Relaxed structures from a DFT study of the reaction C11H19O2* + H* → Hthd at a full inhibitor layer of 2,2,6,6-tetramethyl-3,5-heptanedione (enol) (bound by Hthd + OH* → C11H19O2* + H2O; 1.7 per nm²) on amorphous HfO2 with 6.7 OH per nm²

They can include metastable forms and reference structures, such as a clean host or a free molecule. Learned potentials proposed many of the starting structures, and made any amorphous part.

A slab (C22H50Hf28O65), relaxed in r2SCAN+rVV10 with the first 49 atoms held:
165
Lattice="11.0452 0 0 -0.3012 10.8186 0 0 0 32.5" pbc="T T F"
H 3.936 6.808 6
O 4.147 7.473 6.655
H 0.503 1.544 7.021
H 2.618 3.776 7.005
O 1.034 0.885 7.479
O 1.971 3.436 7.627
H 6.892 8.544 7.691
O 1.544 9.102 7.869
O 9.528 8.735 8.066
Hf 3.057 7.979 8.209
H 4.377 10.627 8.22
O 2.018 6.307 8.3
O 4.565 9.685 8.312
O 6.901 8.257 8.61
Hf -0.088 9.996 8.559
O 10.165 4.413 8.75
Hf 2.333 1.742 8.914
O 4.261 1.958 8.916
Hf 1.026 4.792 8.981
H 6.879 6.044 8.958
O 9.872 0.572 9.287
O 6.962 5.309 9.578
O 7.571 2.533 9.751
Hf 8.725 8.243 9.782
O 1.72 0.124 9.932
Hf 5.617 9.168 10.042
O 1.548 3.061 10.13
Hf 8.717 4.309 10.109
O 3.958 7.954 10.117
Hf 5.618 2.347 10.356
O 9.403 6.454 10.389
O 10.53 9.066 10.431
O 5.564 0.263 10.567
Hf 8.797 1.012 10.78
O 7.66 9.826 10.836
O 0.983 5.385 10.872
O 5.046 4.194 10.951
O 6.887 7.56 10.973
O 9.74 2.813 11.216
Hf 6.206 5.764 11.69
O 1.466 8.172 11.661
Hf 0.733 10.249 11.7
Hf -0.152 6.857 11.828
Hf 0.517 3.438 11.92
O 7.726 4.499 11.956
O 4.279 2.079 12.061
O 6.846 1.814 12.203
Hf 3.387 7.977 12.179
O 5.192 9.052 12.168
O 9.952 0.187 12.256
O 1.006 1.492 12.36
O 4.177 6.143 12.363
O 10.259 5.047 12.574
O 2.782 10.17 12.567
Hf 5.185 0.318 12.667
Hf 4.025 3.953 12.794
O 9.406 8.118 12.805
Hf 7.367 8.707 12.774
O 2.039 4.13 13.151
O 6.801 6.867 13.462
Hf 7.398 3.151 13.622
O 5.77 4.381 13.63
O 6.676 10.443 13.617
O 0.44 9.901 13.72
O 0.412 6.832 13.9
Hf 10.708 1.06 13.975
O 10.952 3.141 14.13
O 2.999 8.1 14.281
O 8.79 1.76 14.422
O 4.392 0.16 14.535
Hf 10.238 5.115 14.549
O 3.772 2.795 14.569
Hf 10.139 8.617 14.737
Hf 2.243 10.085 14.73
O 8.265 4.727 14.861
O 7.897 8.679 14.896
O 6.408 1.95 14.996
Hf 1.847 3.298 15.036
O 1.466 1.225 15.102
H 5.533 5.325 15.092
Hf 7.801 0.191 15.337
O 3.227 5.231 15.342
O 9.577 10.502 15.296
Hf 7.529 6.674 15.362
Hf 1.857 6.813 15.367
O 9.558 6.811 15.579
O 0.749 4.937 15.803
Hf 4.639 1.622 15.947
O 0.958 8.619 15.867
O 5.724 5.773 15.969
O 3.308 0.025 16.702
O 6.154 0.298 16.723
O 2.911 3.068 16.931
H 6.309 3.488 16.901
H 9.822 1.525 17.045
O 5.391 3.325 17.145
Hf 4.107 5.035 17.106
H 2.574 0.228 17.289
O 8.014 10.092 17.314
O 2.551 6.542 17.351
O 7.618 7.21 17.416
H 5.745 10.408 17.362
H 0.335 10.748 17.378
H 8.432 4.605 17.536
H 2.551 2.916 17.811
H 10.747 5.703 17.91
C 9.594 1.5 18.113
H 2.415 7.139 18.088
C 8.92 9.825 18.138
H 8.524 1.678 18.247
C 8.548 7.332 18.281
H 5.954 8.699 18.415
O 4.89 6.511 18.52
H 3.38 8.904 18.477
C 0.173 10.784 18.457
H 10.137 2.325 18.581
C 8.157 4.858 18.564
H 7.083 5.042 18.6
C 9.201 8.523 18.601
C 10.028 0.177 18.738
H 1.044 0.8 18.887
H 0.552 9.856 18.887
C 10.44 5.8 18.952
O 3.495 4.27 19.065
C 8.933 6.07 19.077
H 8.381 3.993 19.191
H 9.977 8.444 19.349
H -0.008 6.592 19.411
H 10.681 4.865 19.465
C 5.874 8.972 19.467
C 3.386 8.897 19.569
H 5.763 10.056 19.561
C 4.622 6.797 19.729
H 2.502 8.371 19.946
H 6.814 8.693 19.945
H 3.316 9.938 19.896
H 3.864 1.948 19.95
H 1.521 2.999 20.076
C 4.686 8.277 20.123
C 9.77 0.236 20.252
C 3.672 4.604 20.281
H 8.704 0.356 20.46
C 8.561 6.284 20.554
H 10.299 1.092 20.68
C 4.176 5.845 20.663
H 7.484 6.43 20.667
H 9.815 10.153 20.76
C 4.033 2.267 20.98
H 9.073 7.148 20.981
H 5.106 2.428 21.11
C 1.741 3.28 21.107
H 8.841 5.398 21.132
C 3.241 3.546 21.298
H 1.152 4.168 21.348
C 4.738 8.5 21.635
H 3.72 1.464 21.653
H 4.154 6.112 21.705
H 1.422 2.466 21.762
H 4.859 9.568 21.828
H 5.586 7.981 22.088
H 3.823 8.176 22.134
C 3.502 3.955 22.745
H 4.559 4.167 22.917
H 2.921 4.835 23.027
H 3.21 3.14 23.41

A slab (C11H30Hf28O63), relaxed in r2SCAN+rVV10 with the first 49 atoms held:
132
Lattice="11.0452 0 0 -0.3012 10.8186 0 0 0 32.5" pbc="T T F"
H 3.936 6.808 6
O 4.147 7.473 6.655
H 0.503 1.544 7.021
H 2.618 3.776 7.005
O 1.034 0.885 7.479
O 1.971 3.436 7.627
H 6.892 8.544 7.691
O 1.544 9.102 7.869
O 9.528 8.735 8.066
Hf 3.057 7.979 8.209
H 4.377 10.627 8.22
O 2.018 6.307 8.3
O 4.565 9.685 8.312
O 6.901 8.257 8.61
Hf -0.088 9.996 8.559
O 10.165 4.413 8.75
Hf 2.333 1.742 8.914
O 4.261 1.958 8.916
Hf 1.026 4.792 8.981
H 6.879 6.044 8.958
O 9.872 0.572 9.287
O 6.962 5.309 9.578
O 7.571 2.533 9.751
Hf 8.725 8.243 9.782
O 1.72 0.124 9.932
Hf 5.617 9.168 10.042
O 1.548 3.061 10.13
Hf 8.717 4.309 10.109
O 3.958 7.954 10.117
Hf 5.618 2.347 10.356
O 9.403 6.454 10.389
O 10.53 9.066 10.431
O 5.564 0.263 10.567
Hf 8.797 1.012 10.78
O 7.66 9.826 10.836
O 0.983 5.385 10.872
O 5.046 4.194 10.951
O 6.887 7.56 10.973
O 9.74 2.813 11.216
Hf 6.206 5.764 11.69
O 1.466 8.172 11.661
Hf 0.733 10.249 11.7
Hf -0.152 6.857 11.828
Hf 0.517 3.438 11.92
O 7.726 4.499 11.956
O 4.279 2.079 12.061
O 6.846 1.814 12.203
Hf 3.387 7.977 12.179
O 5.192 9.052 12.168
O 9.92 0.153 12.266
O 0.953 1.457 12.336
O 4.219 6.129 12.307
O 2.783 10.156 12.534
Hf 5.209 0.308 12.638
O 10.29 5.041 12.597
Hf 4.04 3.991 12.813
O 9.42 8.086 12.81
Hf 7.377 8.705 12.771
O 2.089 3.785 13.108
O 6.79 6.859 13.474
O 6.685 10.434 13.574
Hf 7.426 3.117 13.662
O 0.458 9.881 13.713
O 5.724 4.26 13.883
O 0.457 6.835 13.893
Hf 10.716 1.046 13.959
O 10.947 3.144 14.195
O 3.058 8.132 14.257
O 8.815 1.727 14.361
O 4.362 0.19 14.476
Hf 10.275 5.132 14.574
O 3.227 5.292 14.623
Hf 10.175 8.575 14.737
Hf 2.241 10.069 14.713
O 8.298 4.716 14.837
O 3.876 2.837 14.913
O 7.935 8.709 14.872
O 1.505 1.215 15.082
O 6.517 1.821 15.086
Hf 1.837 3.244 15.078
Hf 7.897 0.093 15.319
Hf 1.965 6.803 15.344
O 9.649 10.47 15.289
Hf 7.513 6.661 15.377
O 9.579 6.802 15.608
O 0.846 5.004 15.794
O 1.032 8.579 15.854
Hf 4.815 1.363 16.016
Hf 4.503 4.693 16.011
O 5.957 5.936 16.309
O 5.847 10.64 16.549
O 3.008 10.775 16.699
H 10.92 1.545 16.921
O 2.777 3.603 16.973
O 3.284 6.295 16.983
O 5.367 3.098 17.218
H 5.886 9.96 17.225
H 2.612 0.131 17.338
H 6.319 3.193 17.337
H 3.853 6.957 17.389
O 7.721 7.754 17.366
O 8.176 10.733 17.396
H 9.39 2.207 17.527
H 8.649 5.082 17.453
H 2.267 4.159 17.572
C 10.374 1.839 17.821
H -0.161 6.177 17.831
C 8.659 7.843 18.209
C 9.108 10.356 18.168
H 10.916 2.657 18.303
H 0.726 10.372 18.256
C 8.343 5.341 18.471
H 7.263 5.489 18.474
C 9.335 9.033 18.56
C 10.279 0.651 18.784
C 10.595 6.324 18.872
C 9.085 6.573 18.985
C 0.653 0.155 19.089
H 8.588 4.483 19.103
H 1.315 1.01 19.251
H 0.143 7.143 19.281
H 10.129 8.902 19.277
H 10.852 5.417 19.428
H 8.581 1.482 19.862
H 0.395 10.354 19.987
C 9.583 1.104 20.077
H 10.158 1.905 20.549
C 8.701 6.783 20.461
H 7.63 6.973 20.562
H 9.495 0.279 20.786
H 9.238 7.623 20.903
H 8.943 5.884 21.032
